Relaxed structures from a DFT study of the reaction H* + H* → H2(g) (recombinative desorption) at neighbouring atoms of two dimers in one row (Ge-H and Si-H) on otherwise clean Ge(001)-2×1

They can include metastable forms and reference structures, such as a clean host or a free molecule. Learned potentials proposed many of the starting structures, and made any amorphous part.

A slab (Ge111H34Si), relaxed in r2SCAN+rVV10 with the first 64 atoms held:
146
Lattice="16.001 0 0 0 16.001 0 0 0 22.5" pbc="T T F"
H 2 0.829 6
H 6 0.829 6
H 10.001 0.829 6
H 14.001 0.829 6
H 2 3.171 6
H 6 3.171 6
H 10.001 3.171 6
H 14.001 3.171 6
H 2 4.829 6
H 6 4.829 6
H 10.001 4.829 6
H 14.001 4.829 6
H 2 7.171 6
H 6 7.171 6
H 10.001 7.171 6
H 14.001 7.171 6
H 2 8.83 6
H 6 8.83 6
H 10.001 8.83 6
H 14.001 8.83 6
H 2 11.172 6
H 6 11.172 6
H 10.001 11.172 6
H 14.001 11.172 6
H 2 12.83 6
H 6 12.83 6
H 10.001 12.83 6
H 14.001 12.83 6
H 2 15.172 6
H 6 15.172 6
H 10.001 15.172 6
H 14.001 15.172 6
Ge 2 2 7
Ge 6 2 7
Ge 10.001 2 7
Ge 14.001 2 7
Ge 2 6 7
Ge 6 6 7
Ge 10.001 6 7
Ge 14.001 6 7
Ge 2 10.001 7
Ge 6 10.001 7
Ge 10.001 10.001 7
Ge 14.001 10.001 7
Ge 2 14.001 7
Ge 6 14.001 7
Ge 10.001 14.001 7
Ge 14.001 14.001 7
Ge 0 2 8.414
Ge 4 2 8.414
Ge 8.001 2 8.414
Ge 12.001 2 8.414
Ge 0 6 8.414
Ge 4 6 8.414
Ge 8.001 6 8.414
Ge 12.001 6 8.414
Ge 0 10.001 8.414
Ge 4 10.001 8.414
Ge 8.001 10.001 8.414
Ge 12.001 10.001 8.414
Ge 0 14.001 8.414
Ge 4 14.001 8.414
Ge 8.001 14.001 8.414
Ge 12.001 14.001 8.414
Ge 4.056 0.002 9.818
Ge 7.98 -0.001 9.82
Ge 12.062 -0.001 9.822
Ge 15.987 0.001 9.822
Ge 4.017 4.002 9.829
Ge 7.942 4 9.829
Ge 12.01 3.996 9.827
Ge 15.935 4.001 9.825
Ge 4.066 7.999 9.823
Ge 7.991 8.004 9.833
Ge 12.059 8.003 9.827
Ge 15.99 8 9.825
Ge 4.013 12 9.823
Ge 7.941 12 9.819
Ge 12.023 12.001 9.817
Ge 15.94 12 9.822
Ge 2.029 0.003 11.143
Ge 10.026 0.009 11.137
Ge 1.966 4.003 11.144
Ge 2.035 7.998 11.144
Ge 1.969 11.998 11.145
Ge 9.981 11.98 11.128
Ge 9.971 4.008 11.157
Ge 10.038 7.987 11.163
Ge 6.02 0.013 11.319
Ge 14.031 0.008 11.325
Ge 5.975 4.015 11.338
Ge 13.966 4.005 11.33
Ge 6.027 7.99 11.332
Ge 14.031 7.991 11.324
Ge 5.974 11.99 11.323
Ge 13.973 11.995 11.327
Ge 1.996 2.002 12.533
Ge 10.003 1.993 12.542
Ge 1.997 6 12.539
Ge 1.997 9.999 12.535
Ge 9.97 10.012 12.537
Ge 1.997 14.002 12.528
Ge 10.001 13.988 12.493
Ge 9.968 5.991 12.554
Ge 5.991 2.006 12.788
Ge 13.996 2.004 12.79
Ge 6.025 6.005 12.821
Ge 13.976 5.999 12.799
Ge 5.991 9.994 12.786
Ge 13.998 9.99 12.782
Ge 5.963 14.005 12.758
Ge 14.014 14.005 12.774
Ge 3.906 1.879 14.128
Ge 11.911 1.891 14.136
Ge 0.082 2.133 14.128
Ge 8.072 2.164 14.133
Ge 0.073 5.868 14.124
Ge 8.122 5.955 14.148
Ge 3.917 6.136 14.128
Ge 11.888 6.15 14.138
Ge 11.911 9.801 14.113
Ge 3.91 9.865 14.131
Ge 8.086 9.963 14.099
Ge 0.081 10.121 14.123
Ge 0.088 13.873 14.125
Ge 8.063 13.976 14.056
Ge 3.901 14.133 14.131
Ge 11.915 14.152 14.087
Ge 0.983 0.004 14.912
Ge 9.007 0.056 14.928
Ge 3.01 4.011 14.916
Ge 10.99 4.021 14.907
Ge 0.979 7.992 14.915
Ge 3.01 11.995 14.909
Ge 11.173 11.977 14.87
Si 8.745 11.988 15.218
Ge 8.806 7.984 15.371
Ge 3.374 0.007 15.742
Ge 11.4 -0.002 15.733
Ge 0.618 4.002 15.741
Ge 8.611 4.04 15.723
Ge 3.369 7.998 15.746
Ge 0.617 11.996 15.735
Ge 11.353 7.994 15.783
H 8.093 8.023 16.74
H 8.429 12.036 16.676

A slab (Ge111H34Si), relaxed in r2SCAN+rVV10 with the first 64 atoms held:
146
Lattice="16.001 0 0 0 16.001 0 0 0 22.5" pbc="T T F"
H 2 0.829 6
H 6 0.829 6
H 10.001 0.829 6
H 14.001 0.829 6
H 2 3.171 6
H 6 3.171 6
H 10.001 3.171 6
H 14.001 3.171 6
H 2 4.829 6
H 6 4.829 6
H 10.001 4.829 6
H 14.001 4.829 6
H 2 7.171 6
H 6 7.171 6
H 10.001 7.171 6
H 14.001 7.171 6
H 2 8.83 6
H 6 8.83 6
H 10.001 8.83 6
H 14.001 8.83 6
H 2 11.172 6
H 6 11.172 6
H 10.001 11.172 6
H 14.001 11.172 6
H 2 12.83 6
H 6 12.83 6
H 10.001 12.83 6
H 14.001 12.83 6
H 2 15.172 6
H 6 15.172 6
H 10.001 15.172 6
H 14.001 15.172 6
Ge 2 2 7
Ge 6 2 7
Ge 10.001 2 7
Ge 14.001 2 7
Ge 2 6 7
Ge 6 6 7
Ge 10.001 6 7
Ge 14.001 6 7
Ge 2 10.001 7
Ge 6 10.001 7
Ge 10.001 10.001 7
Ge 14.001 10.001 7
Ge 2 14.001 7
Ge 6 14.001 7
Ge 10.001 14.001 7
Ge 14.001 14.001 7
Ge 0 2 8.414
Ge 4 2 8.414
Ge 8.001 2 8.414
Ge 12.001 2 8.414
Ge 0 6 8.414
Ge 4 6 8.414
Ge 8.001 6 8.414
Ge 12.001 6 8.414
Ge 0 10.001 8.414
Ge 4 10.001 8.414
Ge 8.001 10.001 8.414
Ge 12.001 10.001 8.414
Ge 0 14.001 8.414
Ge 4 14.001 8.414
Ge 8.001 14.001 8.414
Ge 12.001 14.001 8.414
Ge 7.939 0.001 9.827
Ge 12.01 0.004 9.826
Ge 15.934 -0.001 9.825
Ge 4.056 3.998 9.818
Ge 7.981 4.001 9.82
Ge 12.062 4 9.822
Ge 15.987 3.999 9.821
Ge 4.014 8.002 9.826
Ge 7.94 8.002 9.819
Ge 12.021 8 9.819
Ge 15.939 8.002 9.823
Ge 4.066 12.002 9.821
Ge 7.994 11.997 9.834
Ge 12.062 11.999 9.825
Ge 15.992 12.003 9.824
Ge 4.018 15.999 9.83
Ge 2.029 3.999 11.143
Ge 10.027 3.991 11.138
Ge 1.968 8.003 11.145
Ge 9.977 8.015 11.131
Ge 2.036 12.005 11.143
Ge 1.966 15.999 11.143
Ge 10.044 12.01 11.164
Ge 9.969 15.993 11.151
Ge 6.02 3.986 11.318
Ge 14.031 3.992 11.323
Ge 5.977 8.012 11.328
Ge 13.971 8.008 11.33
Ge 6.026 12.013 11.328
Ge 14.033 12.012 11.322
Ge 5.976 15.985 11.34
Ge 13.965 15.997 11.331
Ge 1.996 2 12.53
Ge 10.002 2.004 12.538
Ge 1.995 6 12.531
Ge 9.997 6.009 12.498
Ge 1.998 10.004 12.532
Ge 9.976 9.985 12.538
Ge 1.999 14.002 12.541
Ge 9.971 14.011 12.547
Ge 5.992 1.993 12.79
Ge 13.995 1.997 12.792
Ge 5.962 5.993 12.758
Ge 14.011 5.995 12.772
Ge 5.991 10.014 12.787
Ge 14 10.017 12.785
Ge 6.031 13.994 12.82
Ge 13.978 14.001 12.798
Ge 8.074 1.818 14.133
Ge 0.083 1.866 14.126
Ge 3.905 2.122 14.126
Ge 11.908 2.115 14.134
Ge 3.901 5.868 14.132
Ge 11.913 5.853 14.084
Ge 8.06 6 14.057
Ge 0.084 6.126 14.125
Ge 0.083 9.879 14.123
Ge 3.908 10.137 14.131
Ge 8.089 10.087 14.094
Ge 11.913 10.214 14.119
Ge 3.922 13.866 14.128
Ge 11.887 13.861 14.134
Ge 8.131 14.02 14.149
Ge 0.074 14.131 14.125
Ge 9.01 3.922 14.931
Ge 0.981 3.995 14.912
Ge 3.01 8.005 14.909
Ge 11.207 8.035 14.89
Ge 0.98 12.007 14.916
Ge 3.011 15.99 14.913
Ge 10.989 15.985 14.909
Ge 8.734 8.027 15.263
Si 8.804 12.024 15.329
Ge 3.372 3.993 15.742
Ge 11.402 4.005 15.736
Ge 0.616 8.003 15.734
Ge 3.37 12.005 15.747
Ge 8.609 15.942 15.724
Ge 0.62 15.997 15.74
Ge 11.297 12.022 15.76
H 8.131 11.989 16.665
H 8.404 7.968 16.763

A slab (Ge111H36Si), relaxed in r2SCAN+rVV10 with the first 64 atoms held:
148
Lattice="16.001 0 0 0 16.001 0 0 0 25" pbc="T T F"
H 2 0.829 6
H 6 0.829 6
H 10.001 0.829 6
H 14.001 0.829 6
H 2 3.171 6
H 6 3.171 6
H 10.001 3.171 6
H 14.001 3.171 6
H 2 4.829 6
H 6 4.829 6
H 10.001 4.829 6
H 14.001 4.829 6
H 2 7.171 6
H 6 7.171 6
H 10.001 7.171 6
H 14.001 7.171 6
H 2 8.83 6
H 6 8.83 6
H 10.001 8.83 6
H 14.001 8.83 6
H 2 11.172 6
H 6 11.172 6
H 10.001 11.172 6
H 14.001 11.172 6
H 2 12.83 6
H 6 12.83 6
H 10.001 12.83 6
H 14.001 12.83 6
H 2 15.172 6
H 6 15.172 6
H 10.001 15.172 6
H 14.001 15.172 6
Ge 2 2 7
Ge 6 2 7
Ge 10.001 2 7
Ge 14.001 2 7
Ge 2 6 7
Ge 6 6 7
Ge 10.001 6 7
Ge 14.001 6 7
Ge 2 10.001 7
Ge 6 10.001 7
Ge 10.001 10.001 7
Ge 14.001 10.001 7
Ge 2 14.001 7
Ge 6 14.001 7
Ge 10.001 14.001 7
Ge 14.001 14.001 7
Ge 0 2 8.414
Ge 4 2 8.414
Ge 8.001 2 8.414
Ge 12.001 2 8.414
Ge 0 6 8.414
Ge 4 6 8.414
Ge 8.001 6 8.414
Ge 12.001 6 8.414
Ge 0 10.001 8.414
Ge 4 10.001 8.414
Ge 8.001 10.001 8.414
Ge 12.001 10.001 8.414
Ge 0 14.001 8.414
Ge 4 14.001 8.414
Ge 8.001 14.001 8.414
Ge 12.001 14.001 8.414
Ge 4.059 0.001 9.822
Ge 7.985 0.004 9.821
Ge 12.058 0.001 9.825
Ge 15.981 -0.001 9.829
Ge 4.02 4 9.828
Ge 7.943 3.999 9.826
Ge 12.013 3.997 9.823
Ge 15.942 3.999 9.821
Ge 4.061 8 9.825
Ge 7.979 7.998 9.818
Ge 12.048 8 9.823
Ge 15.984 8.001 9.828
Ge 4.015 12 9.826
Ge 7.952 12.001 9.821
Ge 12.022 12.002 9.817
Ge 15.941 12.002 9.823
Ge 2.03 0.001 11.144
Ge 10.023 0.001 11.145
Ge 1.971 4.001 11.143
Ge 9.975 4.001 11.15
Ge 2.031 8 11.147
Ge 10.014 8 11.141
Ge 1.969 12 11.146
Ge 9.987 11.997 11.137
Ge 6.028 0.005 11.323
Ge 5.979 4.007 11.338
Ge 13.973 3.994 11.322
Ge 6.028 7.995 11.33
Ge 14.016 8.008 11.325
Ge 5.982 11.995 11.32
Ge 13.975 12.007 11.328
Ge 14.021 15.993 11.339
Ge 2 2.001 12.533
Ge 10.003 1.999 12.545
Ge 2 5.999 12.535
Ge 9.964 5.998 12.516
Ge 2 10.001 12.539
Ge 10.002 9.999 12.5
Ge 2 14.002 12.535
Ge 10.039 14.003 12.505
Ge 5.998 2 12.792
Ge 14.004 2 12.792
Ge 6.018 6.002 12.809
Ge 14.013 5.999 12.773
Ge 6.004 10.001 12.785
Ge 14.001 10.005 12.788
Ge 5.989 14 12.771
Ge 13.982 13.997 12.811
Ge 3.912 1.874 14.129
Ge 11.923 1.854 14.144
Ge 0.089 2.126 14.129
Ge 8.081 2.138 14.143
Ge 0.087 5.868 14.132
Ge 8.124 5.917 14.126
Ge 11.904 6.026 14.068
Ge 3.917 6.133 14.127
Ge 3.919 9.87 14.131
Ge 8.125 10.023 14.066
Ge 11.878 10.009 14.062
Ge 0.085 10.13 14.133
Ge 0.083 13.867 14.128
Ge 8.102 13.953 14.062
Ge 3.915 14.132 14.131
Ge 11.871 14.085 14.121
Ge 9.041 0.034 14.934
Ge 3.014 4.005 14.916
Ge 10.96 3.951 14.937
Ge 0.984 8 14.917
Ge 3.019 12 14.915
Ge 0.986 15.995 14.913
Ge 8.717 7.991 15.311
Ge 11.211 8.015 15.327
Si 8.785 11.994 15.282
Ge 11.233 12.025 15.302
Ge 3.377 0.003 15.743
Ge 0.621 3.996 15.745
Ge 8.579 4.027 15.739
Ge 3.376 7.999 15.743
Ge 0.629 12.002 15.744
Ge 11.423 15.969 15.736
H 8.243 12.011 16.672
H 8.218 8.028 16.767
H 11.774 7.993 16.758
H 11.724 11.989 16.76

A slab (Ge111H34Si), relaxed in r2SCAN+rVV10 with the first 64 atoms held:
146
Lattice="16.001 0 0 0 16.001 0 0 0 25" pbc="T T F"
H 2 0.829 6
H 6 0.829 6
H 10.001 0.829 6
H 14.001 0.829 6
H 2 3.171 6
H 6 3.171 6
H 10.001 3.171 6
H 14.001 3.171 6
H 2 4.829 6
H 6 4.829 6
H 10.001 4.829 6
H 14.001 4.829 6
H 2 7.171 6
H 6 7.171 6
H 10.001 7.171 6
H 14.001 7.171 6
H 2 8.83 6
H 6 8.83 6
H 10.001 8.83 6
H 14.001 8.83 6
H 2 11.172 6
H 6 11.172 6
H 10.001 11.172 6
H 14.001 11.172 6
H 2 12.83 6
H 6 12.83 6
H 10.001 12.83 6
H 14.001 12.83 6
H 2 15.172 6
H 6 15.172 6
H 10.001 15.172 6
H 14.001 15.172 6
Ge 2 2 7
Ge 6 2 7
Ge 10.001 2 7
Ge 14.001 2 7
Ge 2 6 7
Ge 6 6 7
Ge 10.001 6 7
Ge 14.001 6 7
Ge 2 10.001 7
Ge 6 10.001 7
Ge 10.001 10.001 7
Ge 14.001 10.001 7
Ge 2 14.001 7
Ge 6 14.001 7
Ge 10.001 14.001 7
Ge 14.001 14.001 7
Ge 0 2 8.414
Ge 4 2 8.414
Ge 8.001 2 8.414
Ge 12.001 2 8.414
Ge 0 6 8.414
Ge 4 6 8.414
Ge 8.001 6 8.414
Ge 12.001 6 8.414
Ge 0 10.001 8.414
Ge 4 10.001 8.414
Ge 8.001 10.001 8.414
Ge 12.001 10.001 8.414
Ge 0 14.001 8.414
Ge 4 14.001 8.414
Ge 8.001 14.001 8.414
Ge 12.001 14.001 8.414
Ge 4.056 0.002 9.818
Ge 7.98 -0.001 9.82
Ge 12.062 -0.001 9.822
Ge 15.986 0.001 9.822
Ge 4.017 4.002 9.829
Ge 7.942 4 9.829
Ge 12.01 3.996 9.827
Ge 15.935 4.001 9.825
Ge 4.066 7.999 9.823
Ge 7.992 8.004 9.832
Ge 12.059 8.003 9.827
Ge 15.99 8 9.825
Ge 4.013 11.999 9.823
Ge 7.942 12 9.819
Ge 12.024 12.001 9.817
Ge 15.94 12 9.822
Ge 2.028 0.003 11.143
Ge 10.026 0.007 11.137
Ge 1.966 4.002 11.144
Ge 2.036 7.999 11.144
Ge 1.969 11.999 11.145
Ge 9.982 11.982 11.128
Ge 9.972 4.005 11.157
Ge 10.038 7.986 11.164
Ge 6.019 0.012 11.319
Ge 14.03 0.008 11.325
Ge 5.976 4.015 11.338
Ge 13.966 4.004 11.33
Ge 6.027 7.99 11.332
Ge 14.031 7.992 11.323
Ge 5.974 11.991 11.323
Ge 13.973 11.996 11.327
Ge 1.996 2.001 12.533
Ge 10.001 1.99 12.542
Ge 1.998 6 12.538
Ge 1.998 9.999 12.535
Ge 9.971 10.012 12.536
Ge 1.997 14.002 12.528
Ge 10 13.988 12.494
Ge 9.968 5.988 12.554
Ge 5.991 2.006 12.788
Ge 13.994 2.004 12.79
Ge 6.025 6.005 12.82
Ge 13.977 6 12.797
Ge 5.992 9.994 12.786
Ge 13.999 9.99 12.781
Ge 5.963 14.005 12.759
Ge 14.013 14.006 12.775
Ge 3.906 1.878 14.127
Ge 11.909 1.89 14.134
Ge 0.08 2.133 14.127
Ge 8.072 2.162 14.133
Ge 0.074 5.869 14.123
Ge 8.122 5.952 14.148
Ge 3.918 6.135 14.128
Ge 11.89 6.15 14.138
Ge 11.911 9.805 14.112
Ge 3.911 9.866 14.131
Ge 8.087 9.965 14.098
Ge 0.081 10.123 14.123
Ge 0.088 13.874 14.125
Ge 8.063 13.976 14.058
Ge 3.901 14.133 14.131
Ge 11.914 14.153 14.089
Ge 0.982 0.005 14.913
Ge 9.006 0.055 14.932
Ge 3.01 4.011 14.914
Ge 10.988 4.022 14.904
Ge 0.979 7.994 14.914
Ge 3.01 11.996 14.911
Ge 11.175 11.979 14.878
Si 8.746 11.988 15.22
Ge 8.803 7.984 15.368
Ge 3.373 0.007 15.743
Ge 11.4 -0.001 15.737
Ge 0.618 4.003 15.739
Ge 8.611 4.038 15.723
Ge 3.369 7.998 15.745
Ge 0.617 11.998 15.735
Ge 11.351 7.995 15.778
H 8.09 8.022 16.738
H 8.429 12.035 16.677
